Relaxed structures from a DFT study of C on O's site next to a vacancy of O in HfZrO4 (Pc); polar orthorhombic phase, Hf and Zr in alternate (001) planes, on the O site with 2 Hf and 2 Zr at a mean 2.19 Å and the O site with 2 Hf and 2 Zr at a mean 2.19 Å

They can include metastable forms, forms that only their symmetry keeps from distorting, and reference structures, such as a clean host or a free molecule. Many lattices were held, and may come from another functional. Learned potentials proposed many of the starting structures, and made any amorphous part.

A supercell with the defect (1 C, 24 Hf, 94 O and 24 Zr atoms, charge +1, net moment 1 μB), relaxed in HSE06:
143
Lattice="-5.2731 -10.1022 5.0861 -5.25 5.0511 -10.1482 5.2808 -5.0511 -10.1641" pbc="T T T"
Zr -0.102 -1.138 -17.689
O -1.395 -4.88 -16.487
O -1.462 0.197 -16.444
O -0.713 -2.22 -15.953
Hf -2.425 -6.245 -15.217
Hf 0.212 -3.887 -15.237
Hf -2.421 -1.19 -15.201
O -3.817 -5.222 -13.977
O -1.171 -4.881 -13.968
O -3.752 -0.149 -13.935
O -1.064 0.08 -13.907
O -4.534 -7.89 -13.458
O -4.555 -2.849 -13.456
O 0.745 -2.818 -13.47
O -1.911 -7.24 -13.416
O -1.939 -2.222 -13.408
Zr -0.141 -6.25 -12.69
Zr -5.408 -6.216 -12.727
Zr -2.796 -3.894 -12.682
Zr 2.497 -3.885 -12.693
Zr -2.794 -8.923 -12.607
Zr -0.225 -1.311 -12.566
Zr -2.757 1.198 -12.645
O -1.305 -9.919 -11.429
O -4.051 -5.212 -11.421
O 1.238 -5.233 -11.411
O -1.397 -4.855 -11.417
O 3.861 -4.868 -11.404
O -4.043 -0.164 -11.376
O -1.43 0.145 -11.367
C -4.002 -10.3 -10.982
O -6.031 -7.193 -10.985
O -3.403 -7.848 -10.899
O -0.726 -7.244 -10.879
O -3.366 -2.848 -10.878
O 1.872 -2.829 -10.92
O -5.974 -2.178 -10.854
O -3.345 2.211 -10.87
O -0.75 -2.213 -10.81
Hf -2.267 -11.37 -10.184
Hf 0.188 -8.923 -10.154
Hf -2.453 -6.207 -10.18
Hf -5.229 -8.781 -10.073
Hf 2.843 -6.234 -10.131
Hf -5.094 -3.871 -10.143
Hf 0.198 -3.907 -10.138
Hf -2.503 -1.178 -10.099
Hf -5.084 1.199 -10.11
O -1.274 -9.907 -8.876
O -3.84 -5.253 -8.89
O 1.445 -5.224 -8.886
O -6.456 -4.906 -8.888
O 4.086 -4.863 -8.867
O -1.196 -4.835 -8.889
O -3.844 -0.166 -8.861
O -6.471 0.181 -8.876
O -1.196 0.177 -8.884
O -7.066 -7.34 -8.475
O 0.698 -7.917 -8.354
O -1.902 -7.148 -8.398
O 0.708 -2.878 -8.355
O -1.938 -12.257 -8.321
O -4.431 -8.027 -8.303
O 3.348 -7.227 -8.348
O -4.557 -2.878 -8.342
O -7.192 -2.191 -8.35
O -1.949 -2.169 -8.312
O -4.546 2.206 -8.319
Zr -0.136 -11.294 -7.606
Zr 2.487 -8.907 -7.616
Zr -5.404 -6.256 -7.607
Zr -0.125 -6.198 -7.625
Zr -8.046 -3.862 -7.592
Zr -2.789 -3.875 -7.6
Zr 2.485 -3.852 -7.604
Zr -5.427 -1.184 -7.599
Zr -0.161 -1.198 -7.623
Zr -2.776 1.196 -7.591
Zr -2.594 -8.694 -7.388
O -4.003 -10.235 -6.566
O -6.661 -4.906 -6.353
O 1.235 -10.287 -6.336
O -1.362 -9.96 -6.303
O -4.03 -5.256 -6.325
O -9.302 -5.238 -6.292
O 1.202 -5.236 -6.309
O -1.392 -4.872 -6.324
O -4.041 -0.215 -6.322
O -1.391 0.165 -6.331
O -0.84 -7.363 -5.944
O -0.716 -12.328 -5.815
O 1.888 -7.884 -5.812
O -6.008 -7.289 -5.842
O -8.613 -2.859 -5.805
O -3.339 -2.874 -5.784
O 1.908 -2.833 -5.82
O -5.989 -2.215 -5.797
O -0.712 -2.195 -5.792
O -3.299 2.117 -5.761
O -3.367 -7.88 -5.696
Hf -2.439 -11.312 -5.098
Hf -5.108 -8.958 -5.098
Hf 0.201 -8.931 -5.083
Hf -5.076 -3.871 -5.068
Hf 0.21 -3.848 -5.058
Hf -2.446 -1.18 -5.073
Hf 0.19 -13.977 -5.049
Hf -7.713 -6.216 -5.034
Hf -2.425 -6.171 -5.032
O -3.85 -10.297 -3.91
O -1.21 -9.909 -3.825
O -3.806 -5.213 -3.8
O -6.44 -4.889 -3.831
O -1.155 -4.881 -3.807
O -3.824 -0.176 -3.797
O -1.19 0.186 -3.806
O -9.084 -5.222 -3.727
O -1.936 -12.284 -3.323
O -4.565 -7.937 -3.301
O -7.175 -7.232 -3.269
O -1.912 -7.216 -3.271
O -4.552 -2.87 -3.273
O 0.744 -2.847 -3.261
O -1.911 -2.18 -3.271
Zr -2.796 -8.909 -2.578
Zr -5.378 -6.224 -2.567
Zr -0.135 -6.233 -2.497
Zr -2.775 -3.848 -2.504
Zr -0.157 -1.178 -2.519
O -4.031 -10.293 -1.296
O -1.42 -9.874 -1.274
O -4.021 -5.239 -1.25
O -1.412 -4.86 -1.247
O -5.937 -7.3 -0.789
O -3.347 -7.918 -0.737
O -3.37 -2.846 -0.713
O -0.735 -2.199 -0.724
Hf -2.459 -11.242 -0.033
Hf -5.06 -8.964 -0.004
Hf -2.467 -6.229 0.001
O -3.826 -10.291 1.269
O -3.866 -5.23 1.269
O -4.575 -7.925 1.788
